Relaxed crystal structures

U2N2S (P-3m1), relaxed in r2SCAN:
{"group": "P-3m1", "cell": {"a": 3.812, "c": 6.742}, "sites": [["U", "2d", "1/3", "2/3", 0.2879], ["N", "2d", "1/3", "2/3", 0.6306], ["S", "1a", 0, 0, 0]]}

MnU2N3 (Immm), relaxed in r2SCAN:
{"group": "Immm", "cell": {"a": 3.803, "b": 3.359, "c": 12.155}, "sites": [["U", "4i", 0, 0, 0.3545], ["Mn", "2a", 0, 0, 0], ["N", "4i", 0, 0, 0.1669], ["N", "2b", 0.5, 0, 0]]}

U4ZrN5 (I4/m), relaxed in r2SCAN:
{"group": "I4/m", "cell": {"a": 7.626, "c": 4.833}, "sites": [["Zr", "2a", 0, 0, 0], ["U", "8h", 0.1986, 0.3998, 0], ["N", "2b", 0, 0, 0.5], ["N", "8h", 0.2879, 0.0976, 0]]}

U5N4S (R-3m), relaxed in r2SCAN:
{"group": "R-3m", "cell": {"a": 3.454, "c": 46.159}, "sites": [["S", "3a", 0, 0, 0], ["U", "6c", 0, 0, 0.2924], ["U", "6c", 0, 0, 0.104], ["U", "3b", 0, 0, 0.5], ["N", "6c", 0, 0, 0.4062], ["N", "6c", 0, 0, 0.1981]]}

U5RuN3 (P4/mmm), relaxed in r2SCAN:
{"group": "P4/mmm", "cell": {"a": 3.503, "c": 12.266}, "sites": [["Ru", "1a", 0, 0, 0], ["U", "2h", 0.5, 0.5, 0.1228], ["U", "2g", 0, 0, 0.3024], ["U", "1d", 0.5, 0.5, 0.5], ["N", "2h", 0.5, 0.5, 0.3083], ["N", "1b", 0, 0, 0.5]]}

U2BeN (Cmcm), relaxed in r2SCAN:
{"group": "Cmcm", "cell": {"a": 3.299, "b": 21.407, "c": 3.686}, "sites": [["U", "4c", 0, 0.0887, 0.25], ["U", "4c", 0, 0.3084, 0.25], ["Be", "4c", 0, 0.474, 0.25], ["N", "4c", 0, 0.1999, 0.25]]}

UBe (Cmcm), relaxed in r2SCAN:
{"group": "Cmcm", "cell": {"a": 2.773, "b": 10.929, "c": 4.044}, "sites": [["U", "4c", 0, 0.1789, 0.25], ["Be", "4c", 0, 0.4519, 0.25]]}

U5N4S (P63/mmc), relaxed in r2SCAN:
{"group": "P6_3/mmc", "cell": {"a": 3.437, "c": 31.195}, "sites": [["U", "2a", 0, 0, 0], ["U", "4f", "2/3", "1/3", 0.0931], ["U", "4f", "1/3", "2/3", 0.1865], ["N", "4f", "1/3", "2/3", 0.0468], ["N", "4e", 0, 0, 0.1394], ["S", "2d", "2/3", "1/3", 0.25]]}

MnU4N5 (Immm), relaxed in r2SCAN:
{"group": "Immm", "cell": {"a": 3.733, "b": 3.378, "c": 21.869}, "sites": [["Mn", "2a", 0, 0, 0], ["N", "2b", 0.5, 0, 0], ["U", "4i", 0, 0, 0.4191], ["U", "4i", 0, 0, 0.1953], ["N", "4i", 0, 0, 0.0922], ["N", "4i", 0, 0, 0.3088]]}

U3SiN (Pm-3m), relaxed in r2SCAN:
{"group": "Pm-3m", "cell": {"a": 4.629}, "sites": [["U", "3c", 0, 0.5, 0.5], ["Si", "1a", 0, 0, 0], ["N", "1b", 0.5, 0.5, 0.5]]}

U3SnN (Pm-3m), relaxed in r2SCAN:
{"group": "Pm-3m", "cell": {"a": 4.837}, "sites": [["U", "3c", 0, 0.5, 0.5], ["Sn", "1a", 0, 0, 0], ["N", "1b", 0.5, 0.5, 0.5]]}

U4NbN5 (I4/m), relaxed in r2SCAN:
{"group": "I4/m", "cell": {"a": 7.551, "c": 4.806}, "sites": [["Nb", "2a", 0, 0, 0], ["U", "8h", 0.2004, 0.3999, 0], ["N", "2b", 0, 0, 0.5], ["N", "8h", 0.2857, 0.0955, 0]]}
